Relaxed structures from a DFT study of Zr(NMe2)4 adsorbed on bare Co(0001)

They can include metastable forms and reference structures, such as a clean host or a free molecule. Learned potentials proposed many of the starting structures, and made any amorphous part.

A slab (C8Co112H24N4Zr, net moment 199.9 μB), relaxed in r2SCAN+rVV10 with the first 56 atoms held:
149
Lattice="13.0347 0 0 -6.5174 11.2884 0 0 0 30" pbc="T T F"
Co 3.724 0.537 5
Co 10.242 0.537 5
Co -0.466 1.344 5
Co 6.052 1.344 5
Co 1.862 2.15 5
Co 8.38 2.15 5
Co 4.19 2.957 5
Co 10.707 2.957 5
Co 0 3.763 5
Co 6.517 3.763 5
Co 2.328 4.569 5
Co 8.845 4.569 5
Co -1.862 5.375 5
Co 4.655 5.375 5
Co 0.466 6.182 5
Co 6.983 6.182 5
Co -3.724 6.988 5
Co 2.793 6.988 5
Co -1.397 7.794 5
Co 5.121 7.794 5
Co 0.931 8.601 5
Co 7.448 8.601 5
Co -3.259 9.407 5
Co 3.259 9.407 5
Co -0.931 10.213 5
Co 5.586 10.213 5
Co -5.121 11.02 5
Co 1.397 11.02 5
Co 5.121 0.269 7.001
Co 11.638 0.269 7.001
Co 0.931 1.075 7.001
Co 7.448 1.075 7.001
Co 3.259 1.881 7.001
Co 9.776 1.881 7.001
Co -0.931 2.688 7.001
Co 5.586 2.688 7.001
Co 1.397 3.494 7.001
Co 7.914 3.494 7.001
Co 3.724 4.3 7.001
Co 10.242 4.3 7.001
Co -0.466 5.107 7.001
Co 6.052 5.107 7.001
Co 1.862 5.913 7.001
Co 8.38 5.913 7.001
Co -2.328 6.719 7.001
Co 4.19 6.719 7.001
Co 0 7.526 7.001
Co 6.517 7.526 7.001
Co -4.19 8.332 7.001
Co 2.328 8.332 7.001
Co -1.862 9.138 7.001
Co 4.655 9.138 7.001
Co 0.466 9.945 7.001
Co 6.983 9.945 7.001
Co -3.724 10.751 7.001
Co 2.793 10.751 7.001
Co 0.018 3.764 9.037
Co -1.869 5.343 9.027
Co 6.981 6.18 9.037
Co -3.745 7.029 9.031
Co -1.351 7.808 9.03
Co -0.927 10.232 9.037
Co 3.728 0.54 9.053
Co 10.249 0.546 9.064
Co -0.465 1.352 9.058
Co 6.059 1.354 9.063
Co 1.872 2.154 9.065
Co 8.385 2.152 9.052
Co 4.197 2.964 9.062
Co 10.706 2.984 9.104
Co 6.531 3.769 9.053
Co 2.332 4.58 9.054
Co 8.888 4.569 9.092
Co 4.659 5.38 9.064
Co 0.46 6.222 9.089
Co 2.805 6.994 9.053
Co 5.133 7.805 9.056
Co 0.922 8.588 9.104
Co 7.478 8.604 9.106
Co -3.276 9.389 9.087
Co 3.263 9.412 9.064
Co 5.595 10.218 9.064
Co -5.118 11.031 9.053
Co 1.404 11.019 9.057
Co -2.322 6.717 10.848
Co -0.464 5.092 10.935
Co 8.374 5.93 10.938
Co -1.848 9.15 10.935
Co 5.126 0.269 10.975
Co 11.636 0.278 10.993
Co 0.935 1.075 10.985
Co 7.457 1.079 10.98
Co 3.265 1.886 10.989
Co 9.786 1.895 10.984
Co -0.932 2.687 10.98
Co 5.588 2.693 10.986
Co 1.395 3.497 10.976
Co 7.917 3.491 10.972
Co 3.728 4.302 10.988
Co 6.059 5.114 10.975
Co 1.872 5.919 10.972
Co 4.191 6.726 10.982
Co 6.524 7.533 10.977
Co 2.317 8.332 10.984
Co 4.666 9.143 10.991
Co 0.472 9.944 10.977
Co 6.995 9.941 10.985
Co 2.795 10.746 10.991
Co -3.725 10.761 10.971
Co 10.257 4.384 11.319
Co -0.084 7.488 11.316
Co -4.113 8.298 11.319
H 8.415 3.358 13.427
N 10.161 4.572 13.369
N -0.197 7.353 13.384
N -3.933 8.277 13.38
H 8.1 5.089 13.535
H 0.301 5.295 13.484
H 1.686 6.378 13.512
Zr -2.335 6.736 13.479
H -0.206 9.47 13.492
H -2.272 9.586 13.575
H -3.832 10.389 13.635
H -0.963 3.698 13.664
H 7.269 7.244 13.656
H 7.131 9.003 13.656
C 8.796 4.302 13.849
H 1.361 8.727 13.796
H 10.721 2.602 13.921
C 0.653 6.256 13.871
C -3.298 9.477 13.943
C 7.763 8.165 13.977
C 0.283 8.617 13.968
C -1.976 3.636 14.065
H 8.768 4.209 14.94
H 0.682 6.202 14.965
H 0.099 8.671 15.047
H -3.277 9.431 15.041
H -1.951 3.854 15.142
H 7.815 8.188 15.072
H 8.729 6.29 15.481
N -2.236 6.756 15.575
C -3.511 6.46 16.208
H -0.284 7.211 16.243
C -1.272 6.984 16.628
H 9.585 5.56 16.839
H -3.837 7.288 16.857
H -1.181 6.101 17.279
H -1.579 7.823 17.272

A slab (C8Co112H24N4Zr, net moment 199.7 μB), relaxed in r2SCAN+rVV10 with the first 56 atoms held:
149
Lattice="13.0347 0 0 -6.5174 11.2884 0 0 0 30" pbc="T T F"
Co 3.724 0.537 5
Co 10.242 0.537 5
Co -0.466 1.344 5
Co 6.052 1.344 5
Co 1.862 2.15 5
Co 8.38 2.15 5
Co 4.19 2.957 5
Co 10.707 2.957 5
Co 0 3.763 5
Co 6.517 3.763 5
Co 2.328 4.569 5
Co 8.845 4.569 5
Co -1.862 5.375 5
Co 4.655 5.375 5
Co 0.466 6.182 5
Co 6.983 6.182 5
Co -3.724 6.988 5
Co 2.793 6.988 5
Co -1.397 7.794 5
Co 5.121 7.794 5
Co 0.931 8.601 5
Co 7.448 8.601 5
Co -3.259 9.407 5
Co 3.259 9.407 5
Co -0.931 10.213 5
Co 5.586 10.213 5
Co -5.121 11.02 5
Co 1.397 11.02 5
Co 5.121 0.269 7.001
Co 11.638 0.269 7.001
Co 0.931 1.075 7.001
Co 7.448 1.075 7.001
Co 3.259 1.881 7.001
Co 9.776 1.881 7.001
Co -0.931 2.688 7.001
Co 5.586 2.688 7.001
Co 1.397 3.494 7.001
Co 7.914 3.494 7.001
Co 3.724 4.3 7.001
Co 10.242 4.3 7.001
Co -0.466 5.107 7.001
Co 6.052 5.107 7.001
Co 1.862 5.913 7.001
Co 8.38 5.913 7.001
Co -2.328 6.719 7.001
Co 4.19 6.719 7.001
Co 0 7.526 7.001
Co 6.517 7.526 7.001
Co -4.19 8.332 7.001
Co 2.328 8.332 7.001
Co -1.862 9.138 7.001
Co 4.655 9.138 7.001
Co 0.466 9.945 7.001
Co 6.983 9.945 7.001
Co -3.724 10.751 7.001
Co 2.793 10.751 7.001
Co 3.731 0.543 9.044
Co 6.062 1.348 9.049
Co 1.868 2.159 9.048
Co 10.718 2.966 9.047
Co 0.004 3.77 9.047
Co 6.522 3.768 9.049
Co 8.852 4.579 9.044
Co 0.472 6.19 9.044
Co 6.992 6.189 9.043
Co 2.804 6.995 9.05
Co 5.129 7.805 9.049
Co 0.936 8.605 9.043
Co 5.594 10.216 9.047
Co -5.112 11.025 9.044
Co 1.4 11.028 9.047
Co 10.248 0.544 9.052
Co -0.459 1.348 9.052
Co 8.39 2.158 9.052
Co 4.199 2.966 9.054
Co 2.336 4.574 9.054
Co -1.865 5.413 9.097
Co 4.659 5.384 9.055
Co 7.487 8.602 9.095
Co 3.264 9.416 9.053
Co -0.945 10.197 9.094
Co -3.695 7.02 9.159
Co -1.422 7.807 9.157
Co -3.24 9.382 9.153
Co 5.129 0.318 10.96
Co 11.632 0.279 10.976
Co 0.934 1.095 10.965
Co 7.463 1.088 10.974
Co 3.259 1.902 10.964
Co 9.78 1.872 10.975
Co -0.923 2.679 10.971
Co 5.591 2.705 10.978
Co 1.412 3.492 10.976
Co 7.904 3.487 10.964
Co 3.729 4.305 10.987
Co 10.23 4.263 10.957
Co -0.423 5.087 10.959
Co 6.045 5.101 10.966
Co 1.884 5.914 10.966
Co 8.366 5.897 10.958
Co 4.185 6.719 10.981
Co 0.03 7.524 10.959
Co 6.485 7.51 10.956
Co 2.346 8.331 10.967
Co 4.648 9.144 10.975
Co 0.512 9.956 10.956
Co 6.958 9.981 10.958
Co -3.726 10.777 10.955
Co 2.807 10.759 10.979
Co -1.794 9.209 11.249
Co -2.296 6.641 11.26
Co -4.276 8.354 11.25
H 5.4 0.477 13.266
H 10.337 4.011 13.256
H -0.401 4.779 13.272
N -4.862 8.473 13.325
N -1.395 9.658 13.328
H 6.685 9.994 13.289
N -2.102 6.05 13.38
H 6.237 7.598 13.448
H 0.682 10.112 13.432
H 9.013 5.149 13.532
H 7.565 6.447 13.537
H -0.029 6.482 13.548
H 0.303 8.398 13.542
H -4.703 10.584 13.526
H -2.787 11.252 13.53
Zr -2.783 8.052 13.639
C 10.056 4.947 13.777
C -0.742 5.696 13.789
C 7.258 7.448 13.84
C -0.046 9.387 13.837
C -5.382 9.766 13.774
C -1.75 11.008 13.767
H -1.588 11.127 14.846
H 10.135 4.742 14.853
H -0.692 5.488 14.866
H 7.207 7.492 14.938
H -0.024 9.465 14.934
H -5.564 9.761 14.857
N -2.768 8.011 15.733
H -3.422 10.024 15.687
H -2.141 6.072 16.244
C -3.164 9.237 16.401
C -2.444 7.005 16.716
H -4.043 9.085 17.046
H -2.359 9.632 17.041
H -3.302 6.785 17.37
H -1.619 7.33 17.37

A slab (C8Co112H24N4Zr, net moment 199.9 μB), relaxed in r2SCAN+rVV10 with the first 56 atoms held:
149
Lattice="13.0347 0 0 -6.5174 11.2884 0 0 0 30" pbc="T T F"
Co 3.724 0.537 5
Co 10.242 0.537 5
Co -0.466 1.344 5
Co 6.052 1.344 5
Co 1.862 2.15 5
Co 8.38 2.15 5
Co 4.19 2.957 5
Co 10.707 2.957 5
Co 0 3.763 5
Co 6.517 3.763 5
Co 2.328 4.569 5
Co 8.845 4.569 5
Co -1.862 5.375 5
Co 4.655 5.375 5
Co 0.466 6.182 5
Co 6.983 6.182 5
Co -3.724 6.988 5
Co 2.793 6.988 5
Co -1.397 7.794 5
Co 5.121 7.794 5
Co 0.931 8.601 5
Co 7.448 8.601 5
Co -3.259 9.407 5
Co 3.259 9.407 5
Co -0.931 10.213 5
Co 5.586 10.213 5
Co -5.121 11.02 5
Co 1.397 11.02 5
Co 5.121 0.269 7.001
Co 11.638 0.269 7.001
Co 0.931 1.075 7.001
Co 7.448 1.075 7.001
Co 3.259 1.881 7.001
Co 9.776 1.881 7.001
Co -0.931 2.688 7.001
Co 5.586 2.688 7.001
Co 1.397 3.494 7.001
Co 7.914 3.494 7.001
Co 3.724 4.3 7.001
Co 10.242 4.3 7.001
Co -0.466 5.107 7.001
Co 6.052 5.107 7.001
Co 1.862 5.913 7.001
Co 8.38 5.913 7.001
Co -2.328 6.719 7.001
Co 4.19 6.719 7.001
Co 0 7.526 7.001
Co 6.517 7.526 7.001
Co -4.19 8.332 7.001
Co 2.328 8.332 7.001
Co -1.862 9.138 7.001
Co 4.655 9.138 7.001
Co 0.466 9.945 7.001
Co 6.983 9.945 7.001
Co -3.724 10.751 7.001
Co 2.793 10.751 7.001
Co -1.851 5.382 9.05
Co 5.118 7.794 9.033
Co -3.241 9.415 9.034
Co 3.727 0.543 9.053
Co 10.253 0.542 9.058
Co 6.057 1.347 9.059
Co -0.462 1.354 9.054
Co 1.864 2.147 9.057
Co 8.387 2.164 9.057
Co 4.192 2.963 9.06
Co 10.706 2.97 9.057
Co 0.009 3.769 9.059
Co 6.521 3.766 9.052
Co 2.334 4.576 9.062
Co 8.841 4.606 9.114
Co 4.665 5.381 9.056
Co 0.476 6.191 9.059
Co 7.017 6.181 9.076
Co -3.736 6.974 9.073
Co 2.799 6.993 9.065
Co -1.392 7.8 9.053
Co 0.939 8.611 9.06
Co 7.445 8.63 9.054
Co 3.268 9.418 9.05
Co -0.921 10.219 9.067
Co 5.624 10.212 9.105
Co -5.133 10.999 9.106
Co 1.404 11.029 9.063
Co 6.521 7.529 10.941
Co -4.188 8.343 10.942
Co 5.126 0.27 10.984
Co 11.638 0.277 10.978
Co 0.935 1.081 10.981
Co 7.449 1.075 10.985
Co 3.263 1.881 10.98
Co 9.776 1.885 10.982
Co -0.924 2.696 10.977
Co 5.586 2.69 10.972
Co 1.405 3.502 10.983
Co 7.912 3.494 10.982
Co 3.724 4.302 10.987
Co 10.253 4.305 10.98
Co -0.457 5.115 10.974
Co 6.046 5.115 10.969
Co 1.869 5.919 10.99
Co -2.318 6.732 10.963
Co 4.21 6.727 10.985
Co 0.01 7.531 10.982
Co 2.328 8.334 10.98
Co -1.872 9.135 10.985
Co 4.655 9.129 10.965
Co 0.468 9.948 10.992
Co -3.71 10.745 10.972
Co 2.795 10.75 10.98
Co 8.373 5.965 11.312
Co 6.993 9.914 11.312
N 8.456 5.719 13.291
N 6.91 10.087 13.296
H 7.871 3.672 13.417
H 11.737 0.075 13.538
H 0.987 0.84 13.457
H 10.15 4.446 13.523
H 6.532 4.845 13.505
H -2.513 6.178 13.487
H 4.477 7.491 13.464
H -2.153 8.324 13.478
H 4.842 9.634 13.479
H -4.197 10.949 13.527
Zr 7.676 7.897 13.598
C 7.57 4.666 13.797
C 9.791 5.444 13.832
C 5.574 10.361 13.836
C -5.234 11.128 13.822
H 4.405 6.074 14.514
C 4.708 7.131 14.471
C -2.39 8.659 14.492
H -2.087 9.714 14.563
N 6.115 7.287 14.772
N -3.799 8.498 14.778
H 7.618 4.611 14.894
H 9.776 5.466 14.932
H 5.587 10.324 14.936
H -5.285 11.162 14.919
H 4.079 7.689 15.181
H -1.767 8.083 15.193
C 6.415 6.777 16.098
C -4.111 8.983 16.11
H 6.03 5.755 16.218
H 7.492 6.742 16.279
H -5.191 9.016 16.283
H -3.728 10.002 16.254
H 5.959 7.396 16.885
H -3.663 8.35 16.891

The free adsorbate (C8H24N4Zr), relaxed in r2SCAN+rVV10:
37
C8H24N4Zr
Zr 0.011 -0.053 0.012
C 2.697 -0.564 -1.443
N 1.759 0.429 -0.966
C 2.14 1.765 -1.367
H 2.787 -0.55 -2.541
H 3.705 -0.401 -1.034
H 2.378 -1.568 -1.149
H 3.124 2.045 -0.963
H 1.413 2.499 -1.01
H 2.198 1.864 -2.462
C -0.706 -2.128 -1.935
N -0.588 -1.948 -0.503
C -0.879 -3.151 0.236
H -1.728 -2.402 -2.238
H -0.45 -1.2 -2.466
H -0.028 -2.908 -2.312
H -0.773 -2.973 1.308
H -0.199 -3.973 -0.036
H -1.904 -3.507 0.051
C 1.571 0.334 2.807
N 0.391 0.049 2.027
C -0.794 -0.094 2.847
H 2.437 0.446 2.153
H 1.787 -0.471 3.525
H 1.461 1.262 3.39
H -1.679 -0.284 2.225
H -0.708 -0.935 3.553
H -1.003 0.812 3.437
C -1.407 2.642 0.174
N -1.45 1.336 -0.448
C -2.604 1.185 -1.303
H -2.311 2.843 0.77
H -0.548 2.722 0.849
H -1.322 3.45 -0.569
H -3.546 1.317 -0.747
H -2.608 1.922 -2.12
H -2.625 0.189 -1.752

A slab (C8Co112H24N4Zr, net moment 185.6 μB), relaxed in rev-vdW-DF2 with the first 56 atoms held:
149
Lattice="13.0856 0 0 -6.5428 11.3324 0 0 0 30.117" pbc="T T F"
Co 3.738 0.539 5.019
Co 10.282 0.539 5.019
Co -0.468 1.349 5.019
Co 6.076 1.349 5.019
Co 1.869 2.158 5.019
Co 8.413 2.158 5.019
Co 4.206 2.969 5.019
Co 10.749 2.969 5.019
Co 0 3.778 5.019
Co 6.542 3.778 5.019
Co 2.337 4.587 5.019
Co 8.879 4.587 5.019
Co -1.869 5.396 5.019
Co 4.673 5.396 5.019
Co 0.468 6.206 5.019
Co 7.01 6.206 5.019
Co -3.739 7.015 5.019
Co 2.804 7.015 5.019
Co -1.402 7.824 5.019
Co 5.141 7.824 5.019
Co 0.935 8.634 5.019
Co 7.477 8.634 5.019
Co -3.272 9.444 5.019
Co 3.272 9.444 5.019
Co -0.935 10.253 5.019
Co 5.608 10.253 5.019
Co -5.141 11.063 5.019
Co 1.402 11.063 5.019
Co 5.141 0.27 7.028
Co 11.683 0.27 7.028
Co 0.935 1.079 7.028
Co 7.477 1.079 7.028
Co 3.272 1.888 7.028
Co 9.814 1.888 7.028
Co -0.935 2.698 7.028
Co 5.608 2.698 7.028
Co 1.402 3.508 7.028
Co 7.945 3.508 7.028
Co 3.738 4.317 7.028
Co 10.282 4.317 7.028
Co -0.468 5.127 7.028
Co 6.076 5.127 7.028
Co 1.869 5.936 7.028
Co 8.413 5.936 7.028
Co -2.337 6.745 7.028
Co 4.206 6.745 7.028
Co 0 7.555 7.028
Co 6.542 7.555 7.028
Co -4.206 8.364 7.028
Co 2.337 8.364 7.028
Co -1.869 9.174 7.028
Co 4.673 9.174 7.028
Co 0.468 9.984 7.028
Co 7.01 9.984 7.028
Co -3.739 10.793 7.028
Co 2.804 10.793 7.028
Co -1.872 5.364 9.041
Co -3.757 7.042 9.041
Co -1.364 7.835 9.042
Co 3.745 0.538 9.069
Co 10.292 0.543 9.076
Co -0.465 1.35 9.072
Co 6.082 1.354 9.073
Co 1.879 2.157 9.074
Co 8.42 2.156 9.069
Co 4.213 2.969 9.075
Co 10.746 2.992 9.11
Co 0.015 3.773 9.054
Co 6.553 3.78 9.07
Co 2.341 4.59 9.07
Co 8.916 4.583 9.095
Co 4.677 5.396 9.074
Co 0.464 6.236 9.094
Co 7.009 6.201 9.056
Co 2.813 7.018 9.069
Co 5.149 7.829 9.07
Co 0.923 8.614 9.112
Co 7.509 8.632 9.111
Co -3.286 9.424 9.093
Co 3.272 9.447 9.075
Co 5.615 10.249 9.075
Co -0.929 10.264 9.054
Co -5.138 11.065 9.069
Co 1.41 11.06 9.071
Co -2.334 6.744 10.865
Co 5.147 0.276 11.006
Co 11.69 0.269 11.022
Co 0.94 1.081 11.017
Co 7.485 1.082 11.014
Co 3.28 1.891 11.02
Co 9.823 1.893 11.013
Co -0.924 2.691 11.007
Co 5.614 2.702 11.02
Co 1.41 3.507 11.006
Co 7.949 3.506 11
Co 3.744 4.318 11.021
Co -0.458 5.107 10.97
Co 6.08 5.129 11.007
Co 1.881 5.938 11.001
Co 8.403 5.949 10.974
Co 4.212 6.749 11.014
Co 6.541 7.556 11.004
Co 2.337 8.364 11.011
Co -1.851 9.19 10.969
Co 4.676 9.176 11.02
Co 0.476 9.993 11.004
Co 7.019 9.984 11.013
Co -3.737 10.803 11.002
Co 2.811 10.796 11.021
Co 10.301 4.387 11.28
Co -0.072 7.522 11.281
Co -4.138 8.335 11.284
N 10.274 4.569 13.333
N -3.982 8.275 13.346
N -0.204 7.433 13.37
H 8.588 3.263 13.464
H 0.417 5.398 13.519
H 1.746 6.572 13.504
Zr -2.338 6.761 13.452
H -0.348 9.559 13.46
H -0.838 3.797 13.578
H 8.189 4.989 13.563
H 7.324 7.125 13.605
H 7.085 8.887 13.626
H -2.397 9.686 13.569
H 1.286 8.913 13.717
H -4.016 10.392 13.653
H 10.955 2.623 13.875
C 8.937 4.236 13.865
C 0.716 6.395 13.878
C 7.769 8.075 13.94
C 0.215 8.736 13.927
C -3.418 9.503 13.939
C -1.843 3.682 14.008
H 8.957 4.154 14.966
H 0.758 6.377 14.981
H 7.819 8.09 15.044
H 0.068 8.788 15.021
H -3.395 9.427 15.044
H -1.804 3.907 15.093
H 8.689 6.207 15.566
N -2.336 6.761 15.57
H -0.374 7.322 16.165
C -3.575 6.42 16.259
C -1.342 7.044 16.589
H 9.642 5.527 16.905
H -3.906 7.247 16.921
H -1.179 6.165 17.247
H -1.669 7.877 17.247

A slab (C8Co112H24N4Zr, net moment 188.4 μB), relaxed in vdW-DF2 with the first 56 atoms held:
149
Lattice="13.4975 0 0 -6.7487 11.6892 0 0 0 31.065" pbc="T T F"
Co 3.856 0.556 5.177
Co 10.606 0.556 5.177
Co -0.483 1.392 5.177
Co 6.267 1.392 5.177
Co 1.928 2.226 5.177
Co 8.678 2.226 5.177
Co 4.339 3.062 5.177
Co 11.087 3.062 5.177
Co 0 3.897 5.177
Co 6.748 3.897 5.177
Co 2.411 4.731 5.177
Co 9.159 4.731 5.177
Co -1.928 5.566 5.177
Co 4.82 5.566 5.177
Co 0.482 6.402 5.177
Co 7.231 6.402 5.177
Co -3.856 7.236 5.177
Co 2.892 7.236 5.177
Co -1.447 8.071 5.177
Co 5.303 8.071 5.177
Co 0.964 8.906 5.177
Co 7.712 8.906 5.177
Co -3.375 9.741 5.177
Co 3.375 9.741 5.177
Co -0.964 10.576 5.177
Co 5.784 10.576 5.177
Co -5.303 11.411 5.177
Co 1.447 11.411 5.177
Co 5.303 0.279 7.249
Co 12.051 0.279 7.249
Co 0.964 1.113 7.249
Co 7.712 1.113 7.249
Co 3.375 1.948 7.249
Co 10.123 1.948 7.249
Co -0.964 2.783 7.249
Co 5.784 2.783 7.249
Co 1.447 3.618 7.249
Co 8.195 3.618 7.249
Co 3.856 4.453 7.249
Co 10.606 4.453 7.249
Co -0.483 5.288 7.249
Co 6.267 5.288 7.249
Co 1.928 6.123 7.249
Co 8.677 6.123 7.249
Co -2.411 6.957 7.249
Co 4.339 6.957 7.249
Co 0 7.793 7.249
Co 6.748 7.793 7.249
Co -4.339 8.628 7.249
Co 2.411 8.628 7.249
Co -1.928 9.462 7.249
Co 4.82 9.462 7.249
Co 0.483 10.298 7.249
Co 7.231 10.298 7.249
Co -3.856 11.133 7.249
Co 2.892 11.133 7.249
Co 8.685 2.225 9.349
Co 0.012 3.897 9.348
Co 6.757 3.898 9.349
Co 0.492 6.406 9.347
Co 7.236 6.396 9.332
Co -1.429 8.076 9.324
Co -0.958 10.583 9.348
Co 3.866 0.554 9.357
Co 10.618 0.564 9.36
Co -0.479 1.397 9.358
Co 6.274 1.394 9.364
Co 1.938 2.229 9.363
Co 4.346 3.062 9.365
Co 11.085 3.098 9.406
Co 2.42 4.734 9.363
Co 9.204 4.728 9.386
Co -1.94 5.544 9.368
Co 4.825 5.567 9.363
Co 2.903 7.241 9.361
Co -3.856 7.266 9.363
Co 5.312 8.078 9.351
Co 0.976 8.909 9.364
Co 7.758 8.902 9.403
Co -3.389 9.717 9.398
Co 3.383 9.748 9.367
Co 5.797 10.575 9.36
Co -5.296 11.417 9.353
Co 1.455 11.412 9.362
Co 8.191 3.611 11.328
Co -0.474 5.288 11.329
Co 6.276 5.29 11.343
Co 8.67 6.134 11.315
Co -2.392 6.98 11.311
Co -0.017 7.787 11.345
Co 6.74 7.794 11.33
Co -1.915 9.468 11.332
Co 7.244 10.298 11.35
Co -3.854 11.134 11.347
Co 5.308 0.276 11.36
Co 12.059 0.284 11.364
Co 0.969 1.116 11.356
Co 7.72 1.115 11.356
Co 3.38 1.949 11.364
Co 10.135 1.96 11.35
Co -0.961 2.789 11.351
Co 5.787 2.785 11.362
Co 1.45 3.622 11.357
Co 3.861 4.456 11.367
Co 1.934 6.127 11.353
Co 4.34 6.96 11.359
Co 2.418 8.633 11.363
Co 4.829 9.469 11.361
Co 0.493 10.303 11.355
Co 2.901 11.141 11.365
Co 10.6 4.555 11.759
Co -4.286 8.567 11.774
N 10.48 4.646 13.912
N -4.337 8.454 13.918
H 8.957 3.138 14.016
H 7.036 8.734 14.035
H -0.977 4.035 14.141
H 8.349 4.791 14.111
H 7.551 7.048 14.117
H -3.09 10.182 14.14
H 1.227 6.946 14.243
H 0.419 9.274 14.247
Zr -2.723 6.879 14.28
H 11.35 2.743 14.377
C 9.167 4.136 14.418
C 7.809 8.063 14.429
H -4.806 10.498 14.358
C -1.957 3.807 14.558
N -0.781 7.552 14.607
C -4.01 9.771 14.553
H 0.131 5.628 14.654
H -1.25 9.627 14.692
C 0.37 6.668 14.87
C -0.416 8.954 14.884
H 9.178 4.061 15.511
H 7.778 8.123 15.522
H -1.939 3.975 15.645
H -3.903 9.659 15.642
H 0.685 6.737 15.922
H -0.109 9.079 15.933
H 8.325 6.038 16.247
N -3.155 6.734 16.367
C 9.076 6.298 16.988
H -1.253 7.393 17.063
C -2.212 7.067 17.455
H 9.235 5.418 17.63
H 8.657 7.09 17.627
H -2.04 6.197 18.106
H -2.614 7.87 18.093

The free adsorbate (C8H24N4Zr), relaxed in rev-vdW-DF2:
37
C8H24N4Zr
Zr -0.002 0.004 -0.003
C -1.732 0.116 -2.459
N -1.78 0.279 -1.016
C -3.12 0.538 -0.533
H -2.382 -0.713 -2.806
H -2.057 1.034 -2.99
H -0.704 -0.111 -2.794
H -3.541 1.467 -0.969
H -3.12 0.647 0.561
H -3.818 -0.285 -0.791
C 2.301 -1.957 -1.037
N 0.925 -1.727 -0.647
C 0.096 -2.906 -0.824
H 2.383 -2.257 -2.103
H 2.9 -1.044 -0.9
H 2.768 -2.765 -0.438
H -0.951 -2.694 -0.547
H 0.441 -3.752 -0.195
H 0.095 -3.259 -1.876
C 1.129 2.705 -1.299
N 1.24 1.617 -0.35
C 2.386 1.765 0.53
H 0.248 2.568 -1.943
H 2.022 2.773 -1.953
H 1.025 3.687 -0.791
H 2.428 0.938 1.261
H 3.343 1.758 -0.031
H 2.349 2.712 1.106
C -0.736 1.054 2.729
N -0.401 -0.167 2.016
C -0.327 -1.316 2.894
H -0.755 1.917 2.04
H -1.733 0.992 3.209
H 0 1.285 3.527
H -0.063 -2.219 2.326
H 0.438 -1.18 3.687
H -1.292 -1.504 3.407

The free adsorbate (C8H24N4Zr), relaxed in vdW-DF2:
37
C8H24N4Zr
Zr -0.003 0.002 -0.003
C -1.814 0.11 -2.504
N -1.802 0.285 -1.044
C -3.137 0.594 -0.52
H -2.495 -0.698 -2.813
H -2.135 1.028 -3.02
H -0.813 -0.143 -2.871
H -3.536 1.523 -0.954
H -3.101 0.714 0.565
H -3.858 -0.208 -0.747
C 2.347 -1.973 -0.98
N 0.933 -1.762 -0.649
C 0.132 -2.975 -0.882
H 2.48 -2.255 -2.036
H 2.919 -1.059 -0.804
H 2.789 -2.775 -0.37
H -0.922 -2.79 -0.652
H 0.47 -3.811 -0.251
H 0.193 -3.308 -1.929
C 1.144 2.701 -1.353
N 1.269 1.636 -0.351
C 2.436 1.839 0.52
H 0.269 2.53 -1.983
H 2.03 2.748 -2.005
H 1.032 3.69 -0.883
H 2.496 1.048 1.275
H 3.377 1.826 -0.052
H 2.386 2.802 1.051
C -0.733 1.054 2.819
N -0.416 -0.157 2.048
C -0.378 -1.352 2.9
H -0.733 1.936 2.17
H -1.725 0.987 3.29
H 0.001 1.231 3.621
H -0.136 -2.235 2.306
H 0.38 -1.26 3.694
H -1.346 -1.526 3.394
